Relaxed structures: SrFI on PtSSe

In the stack, the two sheets are strained by up to about 3% to share a cell.

The stack (F22I22Pt18S18Se18Sr22), relaxed in r2SCAN+rVV10:
120
Lattice="9.4788 0 0 3.9287 20.9834 0 0 0 26.2829" pbc="T T F"
S 7.455 0.399 6.984
S 1.353 1.556 6.988
S 4.731 2.713 6.988
S 8.103 3.881 6.982
S 2.002 5.047 6.978
S 5.375 6.22 6.972
S 8.756 7.392 6.971
S 2.663 8.559 6.978
S 6.043 9.72 6.989
S 9.418 10.882 6.991
S 3.313 12.048 6.988
S 6.692 13.21 6.985
S 10.067 14.374 6.983
S 3.97 15.536 6.979
S 7.347 16.705 6.976
S 10.726 17.873 6.977
S 4.624 19.047 6.977
S 8.006 20.219 6.98
Pt 0.001 0 8.226
Pt 3.378 1.166 8.234
Pt 6.756 2.332 8.234
Pt 10.132 3.497 8.226
Pt 4.031 4.663 8.216
Pt 7.406 5.831 8.207
Pt 10.786 6.998 8.208
Pt 4.688 8.161 8.219
Pt 8.067 9.325 8.229
Pt 1.966 10.492 8.232
Pt 5.343 11.658 8.231
Pt 8.719 12.822 8.229
Pt 12.095 13.988 8.225
Pt 5.997 15.154 8.222
Pt 9.375 16.318 8.218
Pt 3.277 17.483 8.214
Pt 6.655 18.653 8.211
Pt 10.034 19.819 8.215
Se 5.405 0.77 9.609
Se 8.784 1.943 9.611
Se 2.682 3.115 9.605
Se 6.058 4.285 9.591
Se 9.43 5.448 9.577
Se 3.327 6.603 9.581
Se 6.711 7.763 9.594
Se 10.095 8.93 9.604
Se 3.997 10.099 9.605
Se 7.372 11.263 9.607
Se 10.745 12.432 9.605
Se 4.64 13.603 9.601
Se 8.019 14.768 9.6
Se 11.401 15.935 9.597
Se 5.309 17.103 9.587
Se 8.686 18.262 9.579
Se 12.059 19.417 9.586
Se 5.955 20.582 9.599
I 2.213 1.129 13.306
I 6.016 3.022 13.313
I 9.829 4.931 13.333
I 4.16 6.851 13.325
I 7.955 8.759 13.303
I 2.27 10.661 13.3
I 6.079 12.569 13.302
I 9.885 14.475 13.298
I 4.198 16.379 13.309
I 7.997 18.292 13.332
I 11.811 20.21 13.328
Sr 5.049 0.172 14.956
Sr 8.854 2.077 14.955
Sr 3.18 3.983 14.956
Sr 6.984 5.893 14.956
Sr 10.787 7.803 14.956
Sr 5.113 9.709 14.953
Sr 8.916 11.615 14.951
Sr 3.241 13.522 14.952
Sr 7.044 15.429 14.954
Sr 10.849 17.337 14.956
Sr 5.173 19.247 14.957
F 0.311 0.171 16.284
F 6.953 1.125 16.284
F 4.114 2.076 16.283
F 1.277 3.03 16.284
F 7.917 3.985 16.282
F 5.082 4.938 16.282
F 2.244 5.892 16.283
F 8.885 6.848 16.281
F 6.049 7.802 16.283
F 3.209 8.756 16.282
F 9.85 9.709 16.282
F 7.014 10.662 16.282
F 4.178 11.616 16.281
F 10.818 12.568 16.281
F 7.98 13.523 16.281
F 5.144 14.477 16.281
F 11.785 15.43 16.282
F 8.947 16.381 16.282
F 6.108 17.337 16.284
F 12.751 18.291 16.281
F 9.913 19.245 16.283
F 7.074 20.202 16.283
Sr 2.212 1.124 17.619
Sr 6.017 3.031 17.619
Sr 9.82 4.938 17.617
Sr 4.146 6.846 17.618
Sr 7.949 8.754 17.619
Sr 2.274 10.662 17.619
Sr 6.079 12.569 17.619
Sr 9.882 14.476 17.619
Sr 4.208 16.384 17.619
Sr 8.011 18.292 17.617
Sr 11.815 20.2 17.618
I 5.05 0.17 19.253
I 8.853 2.078 19.253
I 3.178 3.986 19.253
I 6.983 5.893 19.252
I 10.787 7.8 19.252
I 5.112 9.708 19.253
I 8.916 11.616 19.253
I 3.241 13.523 19.253
I 7.045 15.431 19.252
I 10.849 17.337 19.252
I 5.174 19.245 19.253
